Relaxed surfaces of CuCdGaS3 (C2221)

Miller indices refer to the conventional cell with roughly a = 5.5 Å, b = 16.6 Å, c = 5.5 Å. A slab's termination, or an adsorbate's site, needn't be the most stable one. Unless it was free, the lattice is the bulk crystal's, which may come from another functional.

A (130) slab (6 Cd, 6 Cu, 6 Ga and 18 S atoms), relaxed in r2SCAN:
36
Lattice="5.4446 0 0 0 11.6906 0 0 0 24.4781" pbc="T T F"
S 2.687 0.827 7.142
S 2.521 4.587 7.141
S 2.94 8.851 7.367
Ga 1.651 2.616 7.784
Cd 1.634 6.836 7.81
Cu 1.749 10.677 7.949
Cu 3.876 0.726 9.096
S 5.339 2.604 9.183
Cd 4.049 4.771 9.176
Ga 4.022 8.805 9.34
S 5.407 10.647 9.333
S 5.327 6.898 9.549
S 2.611 0.744 11.068
S 2.677 8.706 11.249
Ga 1.291 10.559 11.222
Cd 1.264 2.88 11.333
S 2.709 4.953 11.366
Cu 1.332 6.821 11.369
Cd 3.987 0.881 13.145
Cu 4.054 8.63 13.109
S 5.431 10.499 13.112
S 5.4 6.745 13.229
Ga 4.013 4.892 13.256
S 5.333 3.017 13.41
S 2.605 8.553 14.929
S 2.685 4.805 15.145
Ga 1.299 6.646 15.138
S 2.617 1.157 15.295
Cd 1.327 10.681 15.302
Cu 1.154 3.035 15.382
Cu 4.472 4.774 16.529
Ga 4.373 1.145 16.694
Cd 4.356 8.615 16.668
S 0.218 6.6 17.111
S 5.409 2.934 17.336
S 5.243 10.865 17.337

A (130) slab (6 Cd, 6 Cu, 6 Ga and 18 S atoms), relaxed in r2SCAN:
36
Lattice="5.4446 0 0 0 11.6906 0 0 0 24.4407" pbc="T T F"
S 5.35 2.668 6.954
S 0.059 6.928 7.266
S 0 10.562 7.432
Cd 4.35 4.763 7.641
Cu 4.421 0.856 7.799
Ga 4.424 8.666 8.041
Cd 1.175 2.859 9.079
S 2.636 0.773 9.158
Cu 1.189 6.782 9.277
Ga 1.36 10.603 9.271
S 2.618 8.639 9.371
S 2.639 4.956 9.457
S 5.439 10.476 11.121
Cd 4.091 0.928 11.213
S 5.368 6.733 11.227
Cu 4.039 8.615 11.192
Ga 3.981 4.87 11.326
S 5.401 3.066 11.358
Ga 1.258 6.719 13.114
S 2.678 8.523 13.083
Cu 1.317 2.974 13.248
S 2.646 4.856 13.214
Cd 1.369 10.661 13.227
S 2.717 1.113 13.32
S 5.361 6.633 14.984
S 5.341 2.95 15.07
Ga 4.082 0.986 15.17
Cu 3.912 4.807 15.164
S 5.359 10.816 15.283
Cd 3.898 8.73 15.362
Ga 1.701 2.923 16.4
Cu 1.698 10.733 16.642
Cd 1.628 6.825 16.799
S 2.722 1.027 17.009
S 2.781 4.661 17.174
S 2.628 8.921 17.487

A (101) slab (12 Cd, 12 Cu, 12 Ga and 36 S atoms), relaxed in r2SCAN:
72
Lattice="7.7298 0 0 0 16.6048 0 0 0 24.1053" pbc="T T F"
S 0.949 2.461 6.944
S 4.825 14.171 6.866
S 4.877 2.437 6.985
S 0.956 8.268 7.011
S 1.021 14.09 7.233
S 4.829 8.298 7.315
Ga 6.794 1.521 7.65
Cd 6.653 12.816 7.63
Cu 2.895 1.597 7.663
Cd 3.07 12.732 7.666
Cu 6.847 7.343 7.823
Ga 2.795 7.419 7.817
Cd 1.001 4.006 8.933
Cd 4.815 4.061 8.903
Cu 4.819 15.106 8.948
Cu 1.025 9.356 9.016
S 6.85 10.81 9.097
Ga 1.006 15.288 9.142
S 2.885 5.666 9.219
Ga 4.913 9.589 9.193
S 2.931 10.783 9.198
S 2.945 16.527 9.193
S 6.743 16.485 9.19
S 6.786 5.627 9.275
S 0.989 2.479 11.022
S 4.805 2.508 10.979
S 4.866 13.998 11.022
Ga 2.91 1.218 11.091
Cu 6.747 1.242 11.056
Cu 2.915 7.023 11.114
S 0.946 8.256 11.081
S 4.855 8.285 11.118
S 0.95 14.032 11.077
Ga 6.754 6.946 11.159
Cd 6.791 12.346 11.152
Cd 2.892 12.419 11.189
Cd 0.973 4.117 12.917
Ga 4.841 15.248 12.947
Cd 4.804 4.044 12.953
S 2.915 5.729 13.028
Ga 0.955 9.52 13.014
Cu 4.847 9.545 13.05
Cu 0.95 15.325 12.991
S 2.919 16.558 13.024
S 6.74 16.588 12.988
S 6.729 5.695 13.083
S 2.876 10.781 13.084
S 6.79 10.811 13.126
S 4.809 13.929 14.831
Ga 6.682 1.287 14.912
S 0.934 2.481 14.907
S 0.92 8.225 14.912
S 4.851 8.183 14.915
S 0.98 13.968 14.886
S 4.745 2.508 15.008
Ga 2.859 6.985 14.964
Cu 2.84 1.054 15.089
Cu 6.776 6.804 15.158
Cd 2.864 12.309 15.172
Cd 6.78 12.364 15.202
Cu 4.748 15.645 16.282
Ga 1.07 15.721 16.288
Cd 0.795 4.43 16.44
Cu 0.97 9.9 16.443
Cd 4.942 4.514 16.475
Ga 4.801 9.823 16.455
S 6.765 16.6 16.79
S 2.844 5.787 16.872
S 6.717 10.74 17.12
S 2.909 16.571 17.095
S 6.77 5.869 17.239
S 2.916 10.763 17.161

A (110) slab (4 Cd, 4 Cu, 4 Ga and 12 S atoms), relaxed in r2SCAN:
24
Lattice="5.4446 0 0 0 8.744 0 0 0 24.008" pbc="T T F"
S 3.197 7.537 7.035
S 0.098 1.248 8.083
Cu 3.996 2.708 8.22
Cd 1.534 6.337 8.225
S 2.354 3.889 8.864
Ga 4.055 8.4 8.881
Ga 1.289 2.062 9.852
S 5.352 6.799 9.986
Cd 4.04 4.721 10.607
S 2.719 0.439 10.656
S 5.426 2.841 11.561
Cu 1.343 7.58 11.617
Cu 4.065 1.164 12.391
S 2.704 5.903 12.447
Cd 1.317 4.023 13.401
S 5.441 8.304 13.352
S 2.629 1.945 14.022
Ga 4.012 6.682 14.156
Ga 1.333 0.344 15.127
S 5.076 4.855 15.144
Cd 4.256 2.407 15.783
Cu 1.274 6.036 15.788
S 2.821 7.495 15.925
S 0.475 1.207 16.973

A (021) slab (6 Cd, 6 Cu, 6 Ga and 18 S atoms), relaxed in r2SCAN with the first 12 atoms held:
36
Lattice="5.4869 0 0 -2.7435 9.9284 0 0 0 27.5684" pbc="T T F"
Cu 2.743 5.141 11.743
S -1.367 6.943 12.189
Cu 2.743 8.744 12.636
S 1.359 0.638 13.106
Cd 0 2.762 13.303
S 1.385 4.846 13.602
Ga 0 6.625 14.025
S 1.367 8.436 14.466
Ga 2.743 0.317 14.906
S 4.128 2.096 15.33
Cd 2.743 4.18 15.628
S -1.385 6.305 15.826
S 4.313 4.013 7.473
Cu 2.742 2.752 8.094
S -1.129 7.477 8.355
Cu 3.107 5.58 8.562
Cd -2.497 9.338 9.03
S 1.158 1.748 9.09
Ga -0.127 3.671 9.422
S 1.362 5.399 9.929
Ga -0.02 7.207 10.305
S 1.326 9.025 10.808
Cd 2.72 1.225 11.054
S 4.077 3.315 11.311
Cu 2.76 8.136 16.291
S -1.34 9.923 16.76
Cu -0.024 1.737 17.192
S 1.285 3.624 17.632
Cd -0.022 5.805 17.949
S 1.364 7.866 18.1
Ga -0.028 9.657 18.693
Ga 3.059 3.375 18.957
S 4.178 1.486 19.077
Cd 3.071 7.489 19.847
S 4.002 5.115 19.944
S -1.05 9.304 20.605

A (110) slab (8 Cd, 8 Cu, 8 Ga and 24 S atoms), relaxed in r2SCAN:
48
Lattice="5.4446 0 0 0 17.4879 0 0 0 25.5914" pbc="T T F"
S 3.042 5.84 7.865
S 3.126 14.621 7.861
Cu 1.487 15.939 8.182
S 0.102 8.23 8.87
S 5.371 17.189 8.935
Cu 4.02 9.699 9.014
Cd 1.617 4.346 9.097
Cd 1.59 13.192 9.14
S 2.529 2.029 9.566
Ga 4.041 6.62 9.652
S 2.377 10.854 9.681
Ga 4.065 15.519 9.777
Ga 1.31 0.458 10.627
Ga 1.258 9.005 10.667
S 5.358 5.058 10.759
S 5.291 13.805 10.754
Cd 4.025 2.993 11.324
S 2.74 7.453 11.46
Cd 4.023 11.689 11.48
S 2.662 16.232 11.478
S 5.399 1.127 12.35
Cu 1.34 5.859 12.381
S 0.001 9.849 12.375
Cu 1.308 14.583 12.386
S 2.723 4.195 13.217
Cu 4.062 8.186 13.211
S 2.676 12.918 13.241
Cu 4.03 16.95 13.205
Cd 1.3 2.355 14.111
S 0.018 6.592 14.132
S 5.384 15.3 14.114
Cd 1.303 11.052 14.267
S 2.568 0.239 14.837
S 2.636 8.987 14.833
Ga 3.981 5.04 14.925
Ga 4.032 13.586 14.964
Ga 1.343 16.013 15.814
S 5.099 3.191 15.91
Ga 1.318 7.425 15.939
S 5.251 12.016 16.025
Cd 4.312 0.853 16.451
Cd 4.339 9.698 16.494
Cu 1.298 4.346 16.577
S 2.824 5.815 16.722
S 2.649 14.344 16.656
Cu 4.21 15.594 17.41
S 0.32 8.205 17.726
S 0.403 16.912 17.73
